Relaxed surfaces of AuPd2As6 (Pca21)

Miller indices refer to the conventional cell with roughly a = 6.1 Å, b = 18.3 Å, c = 6.1 Å. A slab's termination, or an adsorbate's site, needn't be the most stable one. Unless it was free, the lattice is the bulk crystal's, which may come from another functional.

A (010) slab (24 As, 4 Au and 8 Pd atoms), relaxed in RPBE:
36
Lattice="6.192 0 0 0 6.1916 0 0 0 31.1946" pbc="T T F"
As 2.349 1.042 7.154
As 0.747 4.137 7.154
Au 0.043 0.269 8.018
Au 3.053 3.365 8.018
As 5.524 2.674 8.561
As 3.764 5.77 8.561
As 2.326 2.251 10.416
As 0.77 5.347 10.416
Pd 6.183 3.01 11.056
Pd 3.105 6.106 11.056
As 5.486 0.626 11.732
As 3.802 3.722 11.732
As 2.369 0.527 13.402
As 0.727 3.623 13.402
Pd 3.088 2.904 14.08
Pd 0.008 6 14.08
As 5.451 2.176 14.764
As 3.837 5.272 14.764
As 2.355 2.176 16.431
As 0.741 5.272 16.431
Pd 6.184 2.904 17.114
Pd 3.104 6 17.114
As 5.465 0.527 17.793
As 3.823 3.623 17.793
As 2.39 0.626 19.463
As 0.706 3.722 19.463
Pd 3.087 3.01 20.139
Pd 0.009 6.106 20.139
As 5.422 2.251 20.779
As 3.866 5.347 20.779
As 2.428 2.674 22.633
As 0.668 5.77 22.633
Au 3.139 0.269 23.177
Au 6.149 3.365 23.177
As 5.445 1.042 24.041
As 3.843 4.137 24.041

A (010) slab with H added as an adsorbate (24 As, 4 Au, 1 H and 8 Pd atoms), relaxed in RPBE with the first 28 atoms held:
37
Lattice="0 6.1916 0 -6.192 0 0 0 0 31.1946" pbc="T T F"
As -3.843 1.042 5.904
As -5.445 4.137 5.904
Au -6.149 0.269 6.768
Au -3.139 3.365 6.768
As -0.668 2.674 7.311
As -2.428 5.77 7.311
As -3.866 2.251 9.166
As -5.422 5.347 9.166
Pd -0.009 3.01 9.806
Pd -3.087 6.106 9.806
As -0.706 0.626 10.482
As -2.39 3.722 10.482
As -3.823 0.527 12.152
As -5.465 3.623 12.152
Pd -3.104 2.904 12.83
Pd -6.184 6 12.83
As -0.741 2.176 13.514
As -2.355 5.272 13.514
As -3.837 2.176 15.181
As -5.451 5.272 15.181
Pd -0.008 2.904 15.864
Pd -3.088 6 15.864
As -0.727 0.527 16.543
As -2.369 3.623 16.543
As -3.802 0.626 18.213
As -5.486 3.722 18.213
Pd -3.105 3.01 18.889
Pd -6.183 6.106 18.889
As -0.767 2.268 19.52
As -2.326 5.343 19.522
As -3.715 2.59 21.44
As -5.437 5.631 21.375
Au -3.048 0.146 22.049
Au -6.167 3.319 22.083
As -0.702 0.946 22.695
As -2.342 4.02 22.92
H -0.337 0.522 24.13

A (010) slab with H added as an adsorbate (24 As, 4 Au, 1 H and 8 Pd atoms), relaxed in RPBE with the first 28 atoms held:
37
Lattice="0 6.1916 0 -6.192 0 0 0 0 31.1946" pbc="T T F"
As -3.843 1.042 5.904
As -5.445 4.137 5.904
Au -6.149 0.269 6.768
Au -3.139 3.365 6.768
As -0.668 2.674 7.311
As -2.428 5.77 7.311
As -3.866 2.251 9.166
As -5.422 5.347 9.166
Pd -0.009 3.01 9.806
Pd -3.087 6.106 9.806
As -0.706 0.626 10.482
As -2.39 3.722 10.482
As -3.823 0.527 12.152
As -5.465 3.623 12.152
Pd -3.104 2.904 12.83
Pd -6.184 6 12.83
As -0.741 2.176 13.514
As -2.355 5.272 13.514
As -3.837 2.176 15.181
As -5.451 5.272 15.181
Pd -0.008 2.904 15.864
Pd -3.088 6 15.864
As -0.727 0.527 16.543
As -2.369 3.623 16.543
As -3.802 0.626 18.213
As -5.486 3.722 18.213
Pd -3.105 3.01 18.889
Pd -6.183 6.106 18.889
As -0.83 2.191 19.305
As -2.33 5.347 19.585
H -0.569 2.463 20.816
As -3.563 2.746 21.547
As -5.369 5.874 21.495
Au -2.819 0.345 22.07
Au -5.968 3.494 22.319
As -2.165 4.21 22.951
As -0.467 1.056 23.061
